Relaxed structures: F-43m YNiSb(110) on F-43m GaP(110)

3 cells of YNiSb(110) on 4 of GaP(110), with [1-1-2] along [1-10]; the film is strained by −0.6% and −0.6% in the plane and +0.5% along its normal. The learned potential PET-MAD placed the film on the substrate, for up to three pairs of terminations. DFT then relaxed up to 6 Å on each side of the interface, with the rest of the substrate held and the rest of the film rigid, and the same atoms of each slab alone.

The interface (40 Ga, 30 Ni, 40 P, 30 Sb and 30 Y atoms), relaxed in r2SCAN+rVV10:
170
Lattice="7.6854 0 0 0 10.8689 0 0 0 53.76" pbc="T T F"
P 3.837 1.202 6.934
P 7.679 1.202 6.934
P 3.837 6.637 6.934
P 7.679 6.637 6.934
Ga 1.916 2.338 7.534
Ga 5.758 2.338 7.534
Ga 1.916 7.773 7.534
Ga 5.758 7.773 7.534
Ga -0.001 0.001 8.984
Ga 3.842 0.001 8.984
Ga -0.001 5.435 8.984
Ga 3.842 5.435 8.984
P 1.919 4.078 9.07
P 5.762 4.078 9.07
P 1.919 9.512 9.07
P 5.762 9.512 9.07
P -0.001 1.336 10.961
P 3.842 1.336 10.961
Ga 1.922 2.704 10.998
Ga 5.765 2.704 10.998
P -0.001 6.77 10.961
P 3.842 6.77 10.961
Ga 1.922 8.138 10.998
Ga 5.765 8.138 10.998
Ga 0 0 12.897
Ga 3.843 0 12.897
P 1.921 4.076 12.897
P 5.764 4.076 12.897
Ga 0 5.434 12.897
Ga 3.843 5.434 12.897
P 1.921 9.51 12.897
P 5.764 9.51 12.897
P 0 1.359 14.818
P 3.843 1.359 14.818
Ga 1.921 2.717 14.818
Ga 5.764 2.717 14.818
P 0 6.793 14.818
P 3.843 6.793 14.818
Ga 1.921 8.152 14.818
Ga 5.764 8.152 14.818
Ga 0 0 16.74
Ga 3.843 0 16.74
P 1.921 4.076 16.74
P 5.764 4.076 16.74
Ga 0 5.434 16.74
Ga 3.843 5.434 16.74
P 1.921 9.51 16.74
P 5.764 9.51 16.74
P 0 1.359 18.661
P 3.843 1.359 18.661
Ga 1.921 2.717 18.661
Ga 5.764 2.717 18.661
P 0 6.793 18.661
P 3.843 6.793 18.661
Ga 1.921 8.152 18.661
Ga 5.764 8.152 18.661
Ga 3.786 5.381 20.548
Ga 3.872 0.013 20.586
Ga 7.682 0.018 20.603
P 1.898 3.991 20.616
P 5.777 4.122 20.576
Ga 0.046 5.426 20.569
P 1.929 9.55 20.598
P 5.78 9.501 20.562
Ga 5.718 7.974 22.34
P 3.748 6.751 22.414
P 3.949 1.467 22.473
P 0.054 6.776 22.48
P 7.614 1.352 22.592
Ga 1.923 2.639 22.585
Ga 5.827 2.888 22.562
Ga 1.909 8.235 22.556
Ga 4.078 10.841 24.204
P 5.595 9.049 24.329
Ga 7.345 10.598 24.315
P 1.91 9.805 24.405
P 2.006 4.029 24.507
Ga 0.138 5.511 24.467
P 5.864 4.074 24.622
Ga 3.756 5.789 24.555
Y 0.548 2.163 26.336
Y 3.473 8.983 26.441
Ni 0.712 10.129 26.406
Sb 5.602 0.47 26.628
Ni 5.642 3.037 26.656
Y 5.766 5.78 26.705
Sb 0.736 7.318 26.651
Ni 3.184 6.402 26.816
Sb 3.212 3.858 26.907
Sb 1.859 0.155 28.652
Y 7.005 9.244 28.738
Ni 1.777 2.838 28.764
Sb 6.95 3.783 28.838
Ni 4.43 10.134 28.814
Ni 6.999 6.552 28.936
Sb 4.422 7.421 28.939
Y 4.384 1.967 28.966
Y 1.806 5.596 28.995
Ni 0.55 10.126 31.048
Sb 5.709 0.145 31.085
Y 0.579 1.959 31.058
Ni 5.708 2.877 31.122
Sb 3.129 3.791 31.134
Y 5.715 5.6 31.118
Sb 0.558 7.456 31.117
Y 3.121 9.268 31.065
Ni 3.147 6.532 31.151
Sb 1.852 0.171 33.333
Y 4.415 1.985 33.334
Ni 1.851 2.888 33.334
Sb 6.976 3.794 33.333
Y 1.853 5.607 33.334
Ni 6.974 6.511 33.334
Sb 4.414 7.417 33.333
Y 6.977 9.23 33.334
Ni 4.412 10.134 33.334
Sb 5.695 0.171 35.576
Y 0.572 1.985 35.577
Ni 5.693 2.888 35.577
Sb 3.133 3.794 35.576
Y 5.696 5.607 35.577
Ni 3.131 6.511 35.577
Sb 0.571 7.417 35.576
Y 3.134 9.23 35.577
Ni 0.57 10.134 35.577
Sb 1.852 0.171 37.818
Y 4.415 1.985 37.819
Ni 1.851 2.888 37.819
Sb 6.976 3.794 37.818
Y 1.853 5.607 37.819
Ni 6.974 6.511 37.819
Sb 4.414 7.417 37.818
Y 6.977 9.23 37.819
Ni 4.412 10.134 37.819
Sb 5.695 0.171 40.061
Y 0.572 1.985 40.062
Ni 5.693 2.888 40.062
Sb 3.133 3.794 40.061
Y 5.696 5.607 40.062
Ni 3.131 6.511 40.062
Sb 0.571 7.417 40.061
Y 3.134 9.23 40.062
Ni 0.57 10.134 40.062
Sb 1.852 0.171 42.304
Y 4.415 1.985 42.305
Ni 1.851 2.888 42.305
Sb 6.976 3.794 42.304
Y 1.853 5.607 42.305
Ni 6.974 6.511 42.305
Sb 4.414 7.417 42.304
Y 6.977 9.23 42.305
Ni 4.412 10.134 42.305
Y 0.569 1.983 44.538
Ni 5.673 2.875 44.543
Y 5.692 5.606 44.538
Ni 3.112 6.498 44.543
Y 3.13 9.229 44.538
Ni 0.55 10.121 44.543
Sb 5.704 0.179 44.558
Sb 3.142 3.802 44.558
Sb 0.58 7.425 44.558
Ni 1.799 2.856 46.604
Ni 6.923 6.479 46.604
Ni 4.361 10.102 46.604
Y 4.451 2.011 46.802
Y 1.89 5.635 46.802
Y 7.013 9.257 46.802
Sb 1.897 0.208 46.853
Sb 7.021 3.831 46.853
Sb 4.459 7.454 46.853

The strained slab of F-43m YNiSb(110) alone (30 Ni, 30 Sb and 30 Y atoms), relaxed in r2SCAN+rVV10:
90
Lattice="7.6854 0 0 0 10.8689 0 0 0 33.6" pbc="T T F"
Sb 5.737 0.193 6.643
Sb 3.175 3.816 6.643
Sb 0.614 7.439 6.643
Y 0.604 2 6.724
Y 5.727 5.623 6.724
Y 3.165 9.246 6.724
Ni 5.682 2.872 6.927
Ni 3.12 6.495 6.927
Ni 0.558 10.118 6.927
Sb 1.88 0.184 8.937
Sb 7.003 3.807 8.937
Sb 4.441 7.43 8.937
Y 4.429 1.985 8.954
Ni 1.813 2.85 8.956
Y 1.867 5.608 8.954
Ni 6.937 6.473 8.956
Y 6.991 9.231 8.954
Ni 4.375 10.096 8.956
Sb 5.702 0.168 11.197
Y 0.581 1.98 11.19
Ni 5.712 2.89 11.204
Sb 3.14 3.791 11.197
Y 5.705 5.603 11.189
Ni 3.15 6.513 11.204
Sb 0.578 7.414 11.197
Y 3.143 9.226 11.19
Ni 0.588 10.136 11.204
Sb 1.867 0.172 13.429
Y 4.429 1.985 13.43
Ni 1.865 2.889 13.43
Sb 6.99 3.795 13.429
Y 1.868 5.608 13.43
Ni 6.989 6.512 13.43
Sb 4.428 7.418 13.429
Y 6.991 9.231 13.43
Ni 4.427 10.135 13.43
Sb 5.709 0.172 15.672
Y 0.587 1.985 15.673
Ni 5.708 2.889 15.673
Sb 3.147 3.795 15.672
Y 5.71 5.608 15.673
Ni 3.146 6.512 15.673
Sb 0.586 7.418 15.672
Y 3.149 9.231 15.673
Ni 0.584 10.135 15.673
Sb 1.867 0.172 17.915
Y 4.429 1.985 17.916
Ni 1.865 2.889 17.916
Sb 6.99 3.795 17.915
Y 1.868 5.608 17.916
Ni 6.989 6.512 17.916
Sb 4.428 7.418 17.915
Y 6.991 9.231 17.916
Ni 4.427 10.135 17.916
Sb 5.709 0.172 20.157
Y 0.587 1.985 20.158
Ni 5.708 2.889 20.158
Sb 3.147 3.795 20.157
Y 5.71 5.608 20.158
Ni 3.146 6.512 20.158
Sb 0.586 7.418 20.157
Y 3.149 9.231 20.158
Ni 0.584 10.135 20.158
Sb 1.867 0.172 22.4
Y 4.429 1.985 22.401
Ni 1.865 2.889 22.401
Sb 6.99 3.795 22.4
Y 1.868 5.608 22.401
Ni 6.989 6.512 22.401
Sb 4.428 7.418 22.4
Y 6.991 9.231 22.401
Ni 4.427 10.135 22.401
Y 0.583 1.983 24.634
Ni 5.688 2.876 24.64
Y 5.707 5.606 24.634
Ni 3.126 6.499 24.64
Y 3.145 9.229 24.634
Ni 0.564 10.122 24.64
Sb 5.718 0.179 24.654
Sb 3.157 3.803 24.654
Sb 0.595 7.425 24.654
Ni 1.814 2.857 26.701
Ni 6.937 6.48 26.701
Ni 4.375 10.103 26.701
Sb 1.912 0.208 26.949
Y 4.466 2.012 26.898
Sb 7.035 3.831 26.949
Y 1.904 5.635 26.898
Sb 4.474 7.454 26.949
Y 7.028 9.258 26.898
